Relaxed structures: P6/mmm YGa2(11-20) on Fddd TiSi2(001)

2 cells of YGa2(11-20) on 3 of TiSi2(001), with [0001] along [010]; the film is strained by +0.1% and −0.6% in the plane and +0.3% along its normal. The learned potential PET-MAD placed the film on the substrate, for up to three pairs of terminations. DFT then relaxed up to 6 Å on each side of the interface, with the rest of the substrate held and the rest of the film rigid, and the same atoms of each slab alone.

The interface (24 Ga, 36 Si, 18 Ti and 12 Y atoms), relaxed in r2SCAN+rVV10:
90
Lattice="7.1139 4.1312 0 -7.1555 4.1312 0 0 0 38.4" pbc="T T F"
Si -2.375 1.488 7.5
Si 2.381 1.488 7.5
Si -0.024 2.642 7.502
Ti -2.403 4.13 7.478
Ti 2.353 4.13 7.478
Ti 7.11 4.13 7.478
Si -0.018 5.619 7.5
Si -2.423 6.773 7.502
Si 2.333 6.773 7.502
Si 0.021 1.376 9.609
Si -2.422 2.752 9.608
Si 2.334 2.752 9.608
Ti -4.778 4.131 9.581
Ti -0.022 4.131 9.581
Ti 4.735 4.131 9.581
Si -2.378 5.507 9.609
Si 2.378 5.507 9.609
Si -0.065 6.883 9.608
Ti -1.2 2.065 11.716
Ti 3.556 2.065 11.716
Si -3.562 3.47 11.714
Si 1.195 3.47 11.714
Si 5.951 3.47 11.714
Si -5.997 4.792 11.714
Si -1.241 4.792 11.714
Si 3.515 4.792 11.714
Ti 1.157 6.197 11.716
Ti 1.166 2.075 13.83
Si -5.945 3.471 13.825
Si 3.569 3.463 13.829
Si -3.616 4.799 13.829
Si 5.898 4.79 13.824
Ti -1.213 6.186 13.83
Ti 3.534 6.196 13.796
Si -1.175 3.471 13.853
Si 1.129 4.791 13.854
Si -2.334 1.404 15.902
Si 2.383 1.386 15.939
Si 4.725 2.744 15.939
Si 2.287 6.858 15.902
Ti 2.355 4.11 15.995
Ti 7.111 4.131 15.986
Ti -2.402 4.151 15.994
Si -0.053 2.744 16.069
Si 0.006 5.518 16.069
Si -2.513 2.677 18.023
Ti -4.737 4.07 18.034
Ti 4.688 4.192 18.033
Si 2.462 5.584 18.023
Si 0.143 1.335 18.149
Si 2.417 2.654 18.144
Si -2.461 5.604 18.142
Si -0.192 6.93 18.151
Ti -0.025 4.131 18.333
Ga -1.297 1.867 20.095
Ga 1.243 6.391 20.096
Ga -2.536 4.124 20.177
Ga 2.479 4.134 20.178
Y 1.704 1.194 20.63
Y -1.763 7.062 20.629
Y -0.029 4.129 22.299
Ga -0.663 1.036 22.427
Ga 2.97 3.16 22.443
Ga -3.028 5.098 22.443
Y 3.528 6.194 22.437
Ga 0.605 7.22 22.427
Y 1.766 1.028 24.526
Ga -1.176 2.084 24.524
Y 5.331 3.1 24.526
Ga -2.404 4.12 24.534
Ga 2.348 4.139 24.534
Ga 1.117 6.174 24.524
Ga -0.606 1.044 26.62
Ga 2.951 3.11 26.62
Y -0.029 4.128 26.637
Ga -3.007 5.152 26.619
Y 3.528 6.193 26.637
Ga 0.55 7.217 26.619
Y 1.769 1.028 28.738
Y 5.326 3.094 28.738
Ga -1.194 2.023 28.761
Ga 2.363 4.089 28.761
Ga -2.425 4.162 28.755
Ga 1.132 6.228 28.755
Y -0.026 4.128 30.725
Y 3.531 6.193 30.725
Ga -0.636 1.089 31.026
Ga 2.921 3.155 31.026
Ga -2.972 5.103 31.021
Ga 0.585 7.168 31.021

The strained slab of P6/mmm YGa2(11-20) alone (24 Ga and 12 Y atoms), relaxed in r2SCAN+rVV10:
36
Lattice="7.1139 4.1312 0 -7.1555 4.1312 0 0 0 24" pbc="T T F"
Ga -0.66 2.307 6.531
Ga 1.86 3.781 6.518
Ga -1.924 4.478 6.518
Ga 0.594 5.951 6.531
Y 5.172 3.274 6.802
Y -5.238 4.985 6.803
Ga -0.696 1.033 8.763
Ga 2.917 3.132 8.781
Ga -2.982 5.125 8.781
Y 3.524 6.195 8.82
Ga 0.63 7.224 8.762
Y -0.032 4.128 9.069
Y 1.762 1.029 10.938
Ga -1.189 2.056 10.942
Y 5.329 3.098 10.938
Ga -2.441 4.136 10.948
Ga 2.376 4.121 10.948
Ga 1.123 6.201 10.942
Ga -0.609 1.044 13.056
Ga 2.948 3.11 13.056
Y -0.033 4.128 13.073
Ga -3.01 5.152 13.055
Y 3.524 6.193 13.073
Ga 0.547 7.218 13.055
Y 1.766 1.028 15.174
Ga -1.197 2.023 15.196
Y 5.323 3.094 15.174
Ga 2.36 4.089 15.196
Ga -2.428 4.162 15.19
Ga 1.129 6.228 15.19
Y -0.029 4.128 17.161
Y 3.528 6.193 17.161
Ga -0.639 1.089 17.462
Ga 2.917 3.155 17.462
Ga -2.975 5.103 17.457
Ga 0.582 7.168 17.457
